Relaxed surfaces of RuIr3Te8 (P-3m1)

Miller indices refer to the conventional cell with roughly a = 7.9 Å, c = 5.4 Å. A slab's termination, or an adsorbate's site, needn't be the most stable one. Unless it was free, the lattice is the bulk crystal's, which may come from another functional.

A (0001) slab (6 Ir, 2 Ru and 16 Te atoms), relaxed in r2SCAN with the first 12 atoms held:
24
Lattice="7.8507 0 0 -3.9254 6.7989 0 0 0 22.8334" pbc="T T F"
Te 0 2.277 5.944
Te 3.925 2.266 5.938
Te -1.954 5.661 5.944
Te 1.954 5.661 5.944
Ru 0 0 7.312
Ir 3.925 0.01 7.364
Ir 1.971 3.395 7.364
Ir 5.88 3.395 7.364
Te 1.955 1.129 8.749
Te 5.896 1.129 8.749
Te 0 4.533 8.738
Te 3.925 4.542 8.749
Te 0 2.25 11.515
Te 3.925 2.266 11.542
Te -1.977 5.674 11.515
Te 1.977 5.674 11.515
Ir -1.95 3.407 12.906
Ir 1.95 3.407 12.906
Ir 0 6.784 12.906
Ru 0 0 12.961
Te 1.971 1.138 14.321
Te 5.879 1.138 14.321
Te 0 4.533 14.336
Te 3.925 4.523 14.321

A (0001) slab with C added as an adsorbate (1 C, 6 Ir, 2 Ru and 16 Te atoms), relaxed in r2SCAN with the first 12 atoms held:
25
Lattice="7.8507 0 0 -3.9254 6.7989 0 0 0 22.8334" pbc="T T F"
Te 0 2.277 5.944
Te 3.925 2.266 5.938
Te -1.954 5.661 5.944
Te 1.954 5.661 5.944
Ru 0 0 7.312
Ir 3.925 0.01 7.364
Ir 1.971 3.395 7.364
Ir 5.88 3.395 7.364
Te 1.955 1.129 8.749
Te 5.896 1.129 8.749
Te 0 4.533 8.738
Te 3.925 4.542 8.749
Te -0.003 2.329 11.597
Te -1.911 5.635 11.597
Te 1.907 5.636 11.597
Te 3.923 2.267 11.686
Ru 7.849 0 12.767
Ir -1.91 3.431 13.045
Ir 1.907 3.431 13.044
Ir -0.002 6.737 13.045
Te 1.981 1.146 14.528
Te 5.868 1.144 14.524
Te -0.001 4.533 14.48
Te 3.923 4.51 14.527
C 0.001 0 14.661

A (0001) slab with C added as an adsorbate (1 C, 6 Ir, 2 Ru and 16 Te atoms), relaxed in r2SCAN with the first 12 atoms held:
25
Lattice="7.8507 0 0 -3.9254 6.7989 0 0 0 22.8334" pbc="T T F"
Te 0 2.277 5.944
Te 3.925 2.266 5.938
Te -1.954 5.661 5.944
Te 1.954 5.661 5.944
Ru 0 0 7.312
Ir 3.925 0.01 7.364
Ir 1.971 3.395 7.364
Ir 5.88 3.395 7.364
Te 1.955 1.129 8.749
Te 5.896 1.129 8.749
Te 0 4.533 8.738
Te 3.925 4.542 8.749
Te -1.977 5.664 11.528
Te 1.977 5.664 11.528
Te 3.925 2.354 11.577
Te 0 2.239 11.73
Ir 3.925 0.028 12.86
Ir 2.031 3.488 13.042
Ir 5.82 3.488 13.042
Ru 3.925 6.605 13.022
Te 1.936 1.135 14.401
Te 5.915 1.135 14.401
Te 0 4.576 14.453
Te 3.925 4.486 14.597
C 3.925 0.085 14.861

A (0001) slab (6 Ir, 2 Ru and 16 Te atoms), relaxed in r2SCAN with the first 12 atoms held:
24
Lattice="7.8507 0 0 -3.9254 6.7989 0 0 0 22.8334" pbc="T T F"
Te 0 2.277 5.944
Te 3.925 2.266 5.938
Te -1.954 5.661 5.944
Te 1.954 5.661 5.944
Ru 0 0 7.312
Ir 3.925 0.01 7.364
Ir 1.971 3.395 7.364
Ir 5.88 3.395 7.364
Te 1.955 1.129 8.749
Te 5.896 1.129 8.749
Te 0 4.533 8.738
Te 3.925 4.542 8.749
Te -1.951 5.658 11.37
Te 3.798 2.339 11.625
Te -0.045 2.277 11.692
Te 1.93 5.698 11.692
Ir 3.762 0.03 12.968
Ir 5.78 3.525 12.968
Ru -3.739 6.691 12.978
Ir 1.878 3.448 13.096
Te 5.874 1.14 14.189
Te -0.117 4.599 14.446
Te 1.934 1.198 14.519
Te 3.854 4.525 14.518

A (0001) slab with CH3 added as an adsorbate (1 C, 3 H, 6 Ir, 2 Ru and 16 Te atoms), relaxed in r2SCAN with the first 12 atoms held:
28
Lattice="7.8507 0 0 -3.9254 6.7989 0 0 0 22.8334" pbc="T T F"
Te 0 2.277 5.944
Te 3.925 2.266 5.938
Te -1.954 5.661 5.944
Te 1.954 5.661 5.944
Ru 0 0 7.312
Ir 3.925 0.01 7.364
Ir 1.971 3.395 7.364
Ir 5.88 3.395 7.364
Te 1.955 1.129 8.749
Te 5.896 1.129 8.749
Te 0 4.533 8.738
Te 3.925 4.542 8.749
Te -1.903 5.721 11.476
Te 3.873 2.322 11.573
Te 1.951 5.609 11.561
Te -0.11 2.22 11.688
Ir 3.966 0.016 12.926
Ir 1.892 3.393 13.028
Ir 5.765 3.551 12.977
Ru 3.937 6.567 13.025
Te 1.952 1.065 14.202
Te 5.913 1.169 14.293
Te -0.056 4.592 14.399
Te 3.801 4.439 14.557
C 2.131 1.103 16.36
H 2.997 1.708 16.616
H 2.253 0.077 16.697
H 1.217 1.54 16.752

A (0001) slab with C added as an adsorbate (1 C, 6 Ir, 2 Ru and 16 Te atoms), relaxed in r2SCAN with the first 12 atoms held:
25
Lattice="7.8507 0 0 -3.9254 6.7989 0 0 0 22.8334" pbc="T T F"
Te 0 2.277 5.944
Te 3.925 2.266 5.938
Te -1.954 5.661 5.944
Te 1.954 5.661 5.944
Ru 0 0 7.312
Ir 3.925 0.01 7.364
Ir 1.971 3.395 7.364
Ir 5.88 3.395 7.364
Te 1.955 1.129 8.749
Te 5.896 1.129 8.749
Te 0 4.533 8.738
Te 3.925 4.542 8.749
Te 0.175 2.32 11.452
Te 1.865 5.667 11.617
Te -2.197 5.848 11.574
Te 4 2.196 11.666
Ir -1.8 3.451 12.875
Ir 2.054 3.388 12.968
Ir -0.175 6.669 13.028
Ru 7.605 0.21 13.121
C 6.543 1.728 13.477
Te 4.022 4.526 14.341
Te 0.095 4.435 14.426
Te 1.906 1.147 14.46
Te 5.575 0.453 14.907

A (0001) slab (6 Ir, 2 Ru and 16 Te atoms), relaxed in r2SCAN with the first 12 atoms held:
24
Lattice="7.8507 0 0 -3.9254 6.7989 0 0 0 22.8334" pbc="T T F"
Te 0 2.277 5.944
Te 3.925 2.266 5.938
Te -1.954 5.661 5.944
Te 1.954 5.661 5.944
Ru 0 0 7.312
Ir 3.925 0.01 7.364
Ir 1.971 3.395 7.364
Ir 5.88 3.395 7.364
Te 1.955 1.129 8.749
Te 5.896 1.129 8.749
Te 0 4.533 8.738
Te 3.925 4.542 8.749
Te -1.903 5.66 11.513
Te 1.931 5.658 11.513
Te 3.94 2.325 11.576
Te 0.014 2.179 11.772
Ir 3.94 0.022 12.881
Ir -1.986 3.474 13.011
Ir 2.015 3.474 13.011
Ru 3.938 6.411 13.101
Te 1.962 1.086 14.301
Te 5.917 1.087 14.303
Te 0.015 4.612 14.4
Te 3.94 4.334 14.657

A (0001) slab (6 Ir, 2 Ru and 16 Te atoms), relaxed in HSE06+D4 with the first 12 atoms held:
24
Lattice="7.8507 0 0 -3.9254 6.7989 0 0 0 22.8334" pbc="T T F"
Te 0 2.277 5.944
Te 3.925 2.266 5.938
Te -1.954 5.661 5.944
Te 1.954 5.661 5.944
Ru 0 0 7.312
Ir 3.925 0.01 7.364
Ir 1.971 3.395 7.364
Ir 5.88 3.395 7.364
Te 1.955 1.129 8.749
Te 5.896 1.129 8.749
Te 0 4.533 8.738
Te 3.925 4.542 8.749
Te -1.897 5.661 11.236
Te 1.9 5.66 11.238
Te 3.926 2.331 11.301
Te 0 2.155 11.48
Ir 3.926 0.028 12.566
Ir -1.994 3.474 12.684
Ir 1.993 3.472 12.685
Ru 3.927 6.351 12.799
Te 1.932 1.078 13.942
Te 5.921 1.076 13.937
Te -0.001 4.613 14.046
Te 3.925 4.283 14.316

A (0001) slab with C added as an adsorbate (1 C, 6 Ir, 2 Ru and 16 Te atoms), relaxed in HSE06+D4 with the first 12 atoms held:
25
Lattice="7.8507 0 0 -3.9254 6.7989 0 0 0 22.8334" pbc="T T F"
Te 0 2.277 5.944
Te 3.925 2.266 5.938
Te -1.954 5.661 5.944
Te 1.954 5.661 5.944
Ru 0 0 7.312
Ir 3.925 0.01 7.364
Ir 1.971 3.395 7.364
Ir 5.88 3.395 7.364
Te 1.955 1.129 8.749
Te 5.896 1.129 8.749
Te 0 4.533 8.738
Te 3.925 4.542 8.749
Te -1.767 5.819 11.122
Te 0.093 1.981 11.274
Te 3.964 2.4 11.303
Te 1.992 5.603 11.263
Ir -1.809 3.538 12.518
Ir 4.035 0.097 12.576
Ir 1.844 3.349 12.651
Ru 4.054 6.51 12.752
C 4.818 4.832 13.122
Te 6.006 1.22 13.895
Te 2.037 1.101 14.026
Te 0.014 4.671 13.995
Te 3.222 4.645 14.495

A (0001) slab with CH3 added as an adsorbate (1 C, 3 H, 6 Ir, 2 Ru and 16 Te atoms), relaxed in HSE06+D4 with the first 12 atoms held:
28
Lattice="7.8507 0 0 -3.9254 6.7989 0 0 0 22.8334" pbc="T T F"
Te 0 2.277 5.944
Te 3.925 2.266 5.938
Te -1.954 5.661 5.944
Te 1.954 5.661 5.944
Ru 0 0 7.312
Ir 3.925 0.01 7.364
Ir 1.971 3.395 7.364
Ir 5.88 3.395 7.364
Te 1.955 1.129 8.749
Te 5.896 1.129 8.749
Te 0 4.533 8.738
Te 3.925 4.542 8.749
Te -1.845 5.737 11.172
Te 3.89 2.31 11.281
Te 2.007 5.559 11.31
Te -0.107 2.177 11.389
Ir 4.014 0.009 12.593
Ir 5.777 3.567 12.639
Ir 1.892 3.332 12.705
Ru 4.015 6.519 12.696
Te 2.011 1.027 13.867
Te 5.975 1.16 13.892
Te -0.034 4.576 14.018
Te 3.787 4.401 14.179
C 2.316 1.079 15.984
H 3.166 1.726 16.188
H 2.512 0.062 16.317
H 1.409 1.474 16.434
